Relaxed point defects in BaTeS3 (Pnma)

Each is one defect in a periodic cell, named by the atoms that it adds and removes. Nearby atoms may have rearranged, and its site needn't be the most stable one. Unless it was free, the lattice is the bulk crystal's, which may come from another functional.

Ga in place of one Te atom (Ba12GaS36Te11, charge -3), loosely relaxed in r2SCAN+rVV10:
60
Lattice="-7.4349 6.9121 0 0 0 10.9809 7.4349 13.8243 0" pbc="T T T"
S -4.662 5.124 0.609
S 2.757 5.158 0.59
Ba -5.362 8.637 0.636
S 2.714 12.099 0.66
Ba 1.716 8.634 0.902
Ba 1.777 15.567 0.965
S -0.944 3.33 1.668
S -0.918 10.329 1.713
S 6.592 13.941 1.734
S -0.895 6.951 1.778
S -0.953 13.966 1.753
S -0.931 17.218 1.792
Te -3.494 5.166 2.69
Te -3.524 12.074 2.663
Te 3.903 12.124 2.711
Te 0.191 5.09 2.799
Te 0.132 12.149 2.844
Te 0.212 19.045 2.822
S 2.741 6.945 3.745
S -4.607 7.032 3.66
S -4.597 10.206 3.652
S 2.794 10.289 3.735
S 2.833 13.972 3.743
S 2.792 17.227 3.803
Ba -1.866 1.779 4.519
Ba -1.887 8.638 4.647
Ba -1.977 15.492 4.562
S -0.918 5.145 4.897
S -1.065 12.05 4.902
S -0.863 19.092 4.931
S 0.95 1.769 6.093
S 0.98 8.684 6.111
S 0.879 15.394 6.095
Ba 2.017 4.989 6.507
Ba -5.315 5.57 6.545
Ba 1.762 12.021 6.481
S -2.454 6.819 7.222
S 4.594 10.467 7.181
S 4.537 13.735 7.168
S -2.903 3.588 7.341
S -2.639 10.427 7.253
S -2.853 13.734 7.286
Te -0.236 1.749 8.166
Te -0.332 8.635 8.183
Te -0.252 15.537 8.179
Te 3.425 8.668 8.264
Te 3.442 15.529 8.279
Ga -3.797 8.587 8.404
S 0.779 3.576 9.245
S -6.725 6.776 9.238
S 1.001 6.846 9.211
S 0.873 17.373 9.2
S 0.97 10.459 9.264
S 0.808 13.726 9.285
Ba -1.859 11.879 9.949
Ba -1.808 5.413 9.983
Ba 5.502 12.059 9.975
S 4.61 8.74 10.345
S 4.604 15.433 10.347
S -2.396 8.654 10.486

Ga in place of one Te atom (Ba12GaS36Te11, charge -1), loosely relaxed in r2SCAN+rVV10:
60
Lattice="-7.4349 6.9121 0 0 0 10.9809 7.4349 13.8243 0" pbc="T T T"
S -4.722 5.089 0.607
S 2.719 5.222 0.609
S 2.744 12.087 0.613
Ba -5.632 8.669 0.864
Ba 1.818 8.631 0.983
Ba 1.816 15.551 0.953
S -0.97 3.384 1.712
S -0.946 13.919 1.732
S 6.508 13.917 1.746
S -0.936 17.199 1.737
S -0.937 7.006 1.771
S -0.925 10.295 1.755
Te -3.574 5.17 2.682
Te -3.564 12.09 2.683
Te 3.889 12.097 2.69
Te 0.153 5.174 2.805
Te 0.165 12.115 2.805
Te 0.175 19.013 2.803
S -4.686 7.005 3.704
S -4.652 10.245 3.695
S 2.807 10.265 3.744
S 2.783 6.982 3.78
S 2.814 13.929 3.751
S 2.778 17.184 3.771
Ba -1.887 1.76 4.543
Ba -1.898 15.532 4.544
Ba -1.987 8.628 4.652
S -0.995 5.167 4.879
S -1.011 12.113 4.868
S 6.455 12.106 4.875
S -6.434 8.644 6.094
S 0.992 8.667 6.083
S 0.97 15.481 6.11
Ba 1.871 12.106 6.433
Ba 1.914 5.073 6.452
Ba -5.52 5.293 6.467
S -2.86 6.794 7.236
S 4.647 10.486 7.209
S -2.802 13.742 7.246
S 4.622 13.723 7.201
S -2.857 3.555 7.264
S -2.882 10.482 7.252
Te -0.177 1.734 8.148
Te -0.107 8.634 8.174
Te -0.196 15.534 8.179
Te 3.558 8.667 8.281
Te 3.529 15.531 8.292
Ga -3.282 8.631 8.358
S 0.889 3.554 9.207
S 0.985 6.817 9.234
S -6.485 6.859 9.215
S 0.863 13.703 9.248
S 0.923 17.353 9.23
S 0.959 10.454 9.265
Ba -1.867 5.292 9.981
Ba -1.891 11.969 9.983
Ba 5.621 12.116 10.002
S 4.688 15.509 10.361
S -2.743 15.627 10.363
S -2.808 8.645 10.49

Ga in place of one Te atom (Ba12GaS36Te11, charge -2, atomic moments summing to 0.6 μB), loosely relaxed in r2SCAN+rVV10:
60
Lattice="-7.4349 6.9121 0 0 0 10.9809 7.4349 13.8243 0" pbc="T T T"
S -4.684 5.094 0.601
S 2.737 5.186 0.594
S 2.745 12.089 0.625
Ba -5.486 8.674 0.789
Ba 1.768 8.645 0.943
Ba 1.797 15.555 0.954
S -0.947 3.373 1.694
S -0.94 10.315 1.72
S 6.567 13.938 1.738
S -0.929 6.995 1.772
S -0.964 13.941 1.756
S -0.929 17.211 1.765
Te -3.533 5.165 2.68
Te -3.555 12.083 2.672
Te 3.895 12.114 2.697
Te 0.177 5.153 2.799
Te 0.15 12.127 2.811
Te 0.206 19.03 2.81
S -4.635 7.022 3.68
S -4.632 10.23 3.687
S 2.802 10.279 3.738
S 2.825 13.952 3.747
S 2.769 6.972 3.762
S 2.8 17.2 3.788
Ba -1.863 1.772 4.538
Ba -1.945 15.506 4.562
Ba -1.94 8.647 4.662
S -0.96 5.16 4.885
S -1.046 12.046 4.869
S 6.517 12.155 4.897
S -6.436 8.658 6.102
S 0.991 8.685 6.107
S 0.915 15.404 6.099
Ba 1.979 5.021 6.477
Ba -5.4 5.42 6.485
Ba 1.809 12.071 6.454
S -2.692 6.835 7.226
S -2.745 10.476 7.228
S 4.612 10.487 7.196
S 4.595 13.725 7.178
S -2.857 3.567 7.309
S -2.839 13.739 7.275
Te -0.175 1.741 8.167
Te -0.224 8.643 8.171
Te -0.224 15.527 8.18
Ga -3.609 8.648 8.34
Te 3.499 8.68 8.282
Te 3.501 15.521 8.285
S 0.847 3.577 9.231
S -6.543 6.828 9.232
S 0.979 6.851 9.223
S 0.901 17.361 9.198
S 0.938 10.457 9.257
S 0.823 13.708 9.28
Ba -1.897 11.9 9.943
Ba -1.847 5.394 9.961
Ba 5.592 12.106 9.99
S -2.636 8.651 10.436
S 4.652 8.755 10.362
S 4.653 15.448 10.356
